Relaxed surfaces of C5TaTiSc4 (C2)

Miller indices refer to the conventional cell with roughly a = 10.7 Å, b = 9.8 Å, c = 5.6 Å, beta = 99.3°. A slab's termination, or an adsorbate's site, needn't be the most stable one. Unless it was free, the lattice is the bulk crystal's, which may come from another functional.

A (33-1) slab (50 C, 40 Sc, 10 Ta and 10 Ti atoms, net moment 7.9 μB), relaxed in r2SCAN with the first 22 atoms held:
110
Lattice="7.2429 0 0 -1.4298 17.5759 0 0 0 24.3943" pbc="T T F"
Ti 2.087 13.88 12.034
C 5.876 10.259 12.141
Sc 4.988 0.732 12.212
Ta 0.804 2.443 12.199
C 1.44 4.345 12.16
Sc 6.502 5.162 12.165
Sc 2.153 6.492 12.226
Ti 0.555 9.647 12.16
Sc 3.649 11.087 12.249
C 1.443 11.723 12.224
C 4.297 13.256 12.247
Ta 4.964 15.148 12.24
C 2.793 1.47 12.309
C 5.898 2.896 12.348
Sc 3.696 3.672 12.333
C 4.371 5.852 12.263
Sc 5.154 7.997 12.306
Sc -0.679 12.469 12.347
C 0.035 14.64 12.263
C 2.992 15.973 12.26
Sc 0.832 16.784 12.266
C 0.058 7.42 12.36
Sc -0.784 12.469 7.549
C 4.42 5.746 7.625
Sc 4.911 8.029 7.628
Sc 5.058 0.889 7.706
C 2.905 1.545 7.679
Sc 0.729 2.221 7.713
C 5.666 3.03 7.729
Ti 3.533 3.585 7.696
Sc 2.239 6.466 7.674
C 2.702 8.752 7.732
Sc 3.638 10.971 7.676
C 1.359 11.628 7.707
C 4.34 13.188 7.672
Sc 2.114 13.773 7.719
Sc 5.207 15.328 7.722
C -1.36 17.564 7.661
C 1.382 4.414 7.787
Ta 6.349 4.9 7.835
C 5.879 10.146 7.752
C 0.089 14.77 7.811
Ti 0.505 16.968 7.789
Ta 0.723 9.747 7.886
Ti 2.819 8.7 9.742
Sc 7.186 0.047 9.907
Ti 1.307 4.458 9.891
C 6.533 5.105 9.856
C 2.139 6.614 9.928
C 4.967 8.113 9.914
C 0.717 9.538 9.948
Ta 5.611 10.025 9.942
C 3.701 10.85 9.948
Sc 4.277 13.178 9.894
Ta 0.064 14.87 9.939
C 0.701 16.796 9.874
C 5.056 0.719 9.962
Sc 2.859 1.413 9.951
Sc 5.835 2.854 10.041
Sc 4.316 5.926 9.961
Sc 1.55 11.679 10.007
C 2.076 13.909 10.007
C 5.175 15.324 10.04
Sc 2.971 16.118 10.028
C 0.753 2.291 10.081
Sc 0.012 7.324 10.052
Ti 2.826 1.423 14.319
Sc 5.817 10.303 14.435
Ti -0.121 14.81 14.435
C 5.186 15.39 14.425
C 0.744 2.205 14.522
Ta 5.683 2.703 14.525
Sc 4.287 5.825 14.48
Ta 0.153 7.565 14.504
C 0.767 9.478 14.482
Sc 1.484 11.617 14.533
C 0.761 16.858 14.505
Sc 0.045 0.01 14.619
C 5.014 0.806 14.558
C 3.706 3.533 14.566
Sc 1.548 4.353 14.564
C 2.097 6.609 14.607
C 5.187 7.994 14.638
C 3.695 10.974 14.581
C -0.62 12.564 14.605
Sc 4.435 13.15 14.62
Sc 2.967 16.2 14.576
Sc 3.02 8.812 14.661
Ti 0.58 2.263 16.589
Ti 2.146 6.514 16.637
Ta -0.525 12.747 16.621
C 0.133 14.633 16.629
C 5.909 2.923 16.692
Ta 5.07 7.748 16.671
Sc 0.786 16.76 16.747
C 0.17 0.217 16.844
Sc 3.694 3.776 16.786
C 1.514 4.454 16.803
C 4.385 5.897 16.779
C 0.017 7.355 16.78
Sc 3.548 11.056 16.832
Sc 5.15 15.418 16.818
Sc 5.268 0.667 16.896
C 3.141 8.688 16.898
Sc 0.999 9.43 16.906
C 1.339 11.702 16.905
C 4.598 13.081 16.911
C 3.013 16.1 16.851
Sc 6.624 5.081 16.992
Sc 2.328 13.979 17.097

A (101) slab (50 C, 40 Sc, 10 Ta and 10 Ti atoms, net moment 5.8 μB), relaxed in r2SCAN:
110
Lattice="9.7669 0 0 0 12.9107 0 0 0 24.672" pbc="T T F"
Sc 0.022 12.853 7.573
C 1.687 1.535 7.688
Sc 3.158 3.283 7.713
Sc 6.636 3.268 7.693
C 8.282 4.914 7.704
C 4.732 5.007 7.669
Ta 9.76 6.413 7.704
C 8.292 8.027 7.702
Sc 6.71 9.701 7.7
C 1.603 11.114 7.736
C 4.82 11.094 7.736
Sc 3.14 12.77 7.678
C 8.101 1.556 7.848
Sc 0.01 3.158 7.764
C 1.591 4.952 7.801
Sc 6.638 6.334 7.753
C 1.68 8.037 7.763
Sc 6.69 12.777 7.752
Ti 3.008 9.722 7.858
C 8.251 11.184 7.852
Ti 3.053 6.288 7.967
Ta 9.759 9.629 7.989
Ta 4.875 11.209 9.738
Sc 1.734 1.564 9.933
Ti 7.943 1.643 9.925
C 6.471 3.052 9.939
Sc 4.875 4.785 9.895
C 3.333 9.675 9.92
Sc 8.086 4.764 10.001
C 6.522 6.405 10.023
Sc 1.665 8.027 10.046
Sc 8.067 8.005 10.042
C 6.489 9.712 10.019
C 9.701 9.677 9.996
C 3.406 12.839 9.979
C 6.52 12.819 9.995
C 3.344 3.081 10.075
C 9.71 3.089 10.062
Sc 1.674 4.709 10.068
C 3.212 6.383 10.091
Ti 7.946 11.121 10.1
Sc 1.712 11.217 10.082
Ta 4.844 1.571 10.243
Sc 4.87 7.974 10.185
Ta 9.725 3.095 12.059
C 4.824 1.579 12.249
C 8.226 1.591 12.232
Sc 9.749 9.602 12.242
C 1.592 1.628 12.331
C 1.643 4.747 12.336
C 8.277 4.747 12.336
Ti 3.035 6.447 12.296
Sc 6.617 6.374 12.315
C 1.592 7.865 12.341
Sc 3.166 9.55 12.342
C 1.658 11.202 12.336
C 8.095 11.202 12.336
Sc 3.166 12.855 12.33
Sc 6.607 12.887 12.289
Ti 3.035 3.047 12.376
Sc 6.617 3.119 12.357
C 4.824 7.914 12.423
C 8.226 7.903 12.439
Sc 6.607 9.517 12.383
Sc 9.749 12.802 12.43
Ta 9.725 6.398 12.613
Ta 4.844 7.922 14.429
Sc 4.87 1.52 14.487
Sc 1.665 1.466 14.626
Sc 8.067 1.488 14.63
C 3.212 3.11 14.581
C 6.522 3.089 14.649
Sc 1.674 4.785 14.604
C 3.344 6.412 14.597
C 9.71 6.404 14.61
Sc 1.712 11.187 14.59
Ti 7.946 11.283 14.572
Sc 8.086 4.73 14.671
C 6.471 6.442 14.733
Sc 1.734 7.929 14.739
Ti 7.943 7.851 14.747
C 3.406 9.565 14.693
C 6.52 9.585 14.677
C 6.489 12.692 14.653
C 9.701 12.727 14.676
Sc 4.875 4.709 14.777
C 3.333 12.729 14.752
Ta 4.875 11.195 14.934
Ti 3.053 3.205 16.705
Ta 9.759 12.775 16.683
C 8.101 7.937 16.824
C 8.251 11.22 16.82
Ti 3.008 12.682 16.814
C 1.68 1.456 16.909
Sc 6.638 3.159 16.919
C 1.591 4.541 16.871
Sc 0.01 6.335 16.908
Sc 6.69 9.627 16.92
C 1.603 11.291 16.936
C 4.82 11.311 16.936
C 8.292 1.466 16.97
Ta 9.76 3.081 16.968
C 4.732 4.487 17.003
C 8.282 4.58 16.968
Sc 3.158 6.21 16.959
Sc 6.636 6.226 16.979
C 1.687 7.959 16.984
Sc 3.14 9.635 16.994
Sc 6.71 12.703 16.972
Sc 0.022 9.551 17.099

A (001) slab (40 C, 32 Sc, 8 Ta and 8 Ti atoms, net moment 3.3 μB), relaxed in r2SCAN:
88
Lattice="9.7669 0 0 0 10.6979 0 0 0 26.0703" pbc="T T F"
Sc 4.865 8.315 7.658
Sc 0.032 3.663 8.18
C 5.867 10.137 8.209
Sc 3.185 3.752 8.273
Sc 6.632 3.851 8.345
Sc 1.789 9.115 8.335
Sc 7.89 9.086 8.265
C 4.694 10.523 8.684
C 1.611 2.31 8.844
C 6.464 7.426 8.775
C 8.238 2.478 8.941
C 4.875 2.614 8.901
C 3.307 7.698 8.93
C 9.717 7.847 8.879
Sc 6.587 1.088 9.521
Sc 1.667 6.357 9.542
Ti 3.129 1.066 9.625
Ti 7.978 6.396 9.664
Ta 9.745 1.079 9.784
Ta 4.842 6.336 9.857
C 3.307 4.871 10.201
C 1.644 10.224 10.198
C 8.225 10.246 10.162
C 6.515 4.876 10.285
Ta 9.719 8.695 10.729
Ta 4.869 3.337 10.813
Sc 6.528 8.791 10.939
Sc 1.683 3.435 11.003
Ti 7.959 3.402 11.08
Ti 3.044 8.683 11.078
C 3.319 1.971 11.509
C 8.174 7.345 11.485
C 9.686 1.993 11.551
C 6.465 2.084 11.63
C 1.566 7.413 11.596
C 4.775 7.357 11.567
Sc 1.676 0.527 12.301
Sc 8.037 0.541 12.33
Sc 6.535 5.886 12.349
Sc 3.15 5.873 12.395
Sc 9.731 5.886 12.416
Sc 4.857 0.572 12.453
C 3.209 9.746 13.013
C 6.49 9.748 12.981
C 1.606 4.414 13.09
C 8.092 4.417 13.057
Sc 9.741 2.893 13.618
Sc 3.154 2.923 13.74
Sc 1.651 8.277 13.721
Sc 4.848 8.276 13.655
Sc 8.034 8.289 13.675
Sc 6.56 2.938 13.769
C 1.581 1.381 14.44
C 4.802 1.472 14.519
C 6.45 6.749 14.475
C 9.659 6.806 14.503
C 8.203 1.493 14.561
C 3.29 6.818 14.586
Ti 3.076 0.062 14.99
Ti 7.928 5.479 14.992
Sc 6.566 0.03 15.068
Sc 1.644 5.371 15.131
Ta 9.753 0.128 15.257
Ta 4.835 5.468 15.341
C 1.631 9.286 15.786
C 3.341 3.916 15.909
C 6.527 3.938 15.873
C 8.19 9.291 15.87
Ta 9.725 7.827 16.214
Ta 4.861 2.385 16.287
Ti 8.013 2.398 16.445
Ti 3.095 7.767 16.406
Sc 1.704 2.377 16.549
Sc 6.55 7.806 16.528
C 3.355 0.987 17.13
C 8.191 6.465 17.141
C 9.758 0.85 17.169
C 6.494 1.155 17.226
C 4.834 6.316 17.192
C 1.581 6.737 17.295
C 9.577 3.64 17.386
Sc 6.672 5.048 17.735
Sc 1.749 10.311 17.725
Sc 3.007 5.077 17.805
Sc 8.069 10.411 17.797
C 0.983 4.025 17.862
Sc 4.915 10.5 17.89
Sc 9.748 5.848 18.413

A (22-1) slab (40 C, 32 Sc, 8 Ta and 8 Ti atoms, net moment 6.8 μB), relaxed in r2SCAN with the first 32 atoms held:
88
Lattice="7.2429 0 0 -0.734 12.6527 0 0 0 27.4135" pbc="T T F"
Sc 7.198 0.458 11.391
C 5.067 1.119 11.612
Sc 2.849 1.755 11.692
C 0.754 2.643 11.992
Sc 5.85 3.221 12.044
Ti 1.251 4.87 12.198
C 6.572 5.475 12.291
Sc 4.345 6.27 12.546
C 2.139 6.9 12.638
Ti 2.783 9.056 12.842
Sc 0.016 7.611 12.894
C 4.992 8.404 12.937
C 0.731 9.762 13.205
Ta 5.66 10.265 13.273
C 3.688 11.073 13.442
Sc 1.528 11.87 13.596
Sc 4.988 0.725 13.818
C 2.793 1.433 14.048
Ta 0.804 2.41 14.116
C 5.898 2.829 14.344
C 1.44 4.288 14.422
Sc 3.696 3.595 14.47
Sc 6.502 5.09 14.575
C 4.371 5.752 14.796
Sc 2.153 6.388 14.876
C 0.058 7.276 15.176
Sc 5.154 7.853 15.228
Ti 0.555 9.502 15.382
C 5.876 10.108 15.475
Sc 3.649 10.903 15.73
C 1.443 11.533 15.822
Ti 2.821 1.036 16.025
Sc 5.481 4.349 7.44
C 3.405 4.975 7.7
C 6.557 6.166 7.897
Ta 1.444 5.814 7.999
Sc 4.32 7.072 8.05
C 2.045 7.679 8.195
Sc -0.09 8.526 8.181
C 5.031 9.188 8.435
Sc 2.804 9.766 8.6
C 0.765 10.661 8.844
Sc 5.896 11.262 8.863
Ti 1.951 0.205 9.213
C 0.03 0.798 9.176
Sc 5.037 1.585 9.441
C 2.845 2.137 9.471
C 5.664 3.754 9.58
Ti 3.487 4.362 9.592
Sc 0.725 2.921 9.674
C 1.423 5.148 9.963
Ta 6.314 5.639 10.086
C 4.415 6.457 10.248
Sc 2.243 7.263 10.461
Sc 4.974 8.758 10.62
C 2.773 9.453 10.856
Ta 0.755 10.399 10.965
C 5.869 10.838 11.147
Sc 3.663 11.607 11.286
C 1.396 12.3 11.252
Sc -0.694 12.235 16.047
C 5.014 0.383 16.113
C 0.743 1.755 16.333
Ta 5.685 2.246 16.437
C 3.704 3.043 16.621
Sc 1.549 3.849 16.776
Sc 4.287 5.321 16.959
C 2.089 6.056 17.214
Ta 0.164 7.031 17.326
C 5.181 7.424 17.571
Sc 3.043 8.282 17.807
C 0.777 8.914 17.833
Sc 5.826 9.778 17.808
C 3.703 10.47 17.931
Sc 1.484 11.087 18
C -0.574 12.009 18.277
Ti 0.589 1.446 18.391
Sc 4.514 12.494 18.398
C 5.911 2.054 18.601
Sc 3.691 2.833 18.843
C 1.499 3.431 18.975
C 4.405 4.888 19.21
Ti 2.182 5.54 19.197
Sc 6.631 4.091 19.293
C 0.034 6.333 19.524
Ta 5.046 6.727 19.493
C 3.043 7.363 19.847
Sc 1.064 8.147 20.041
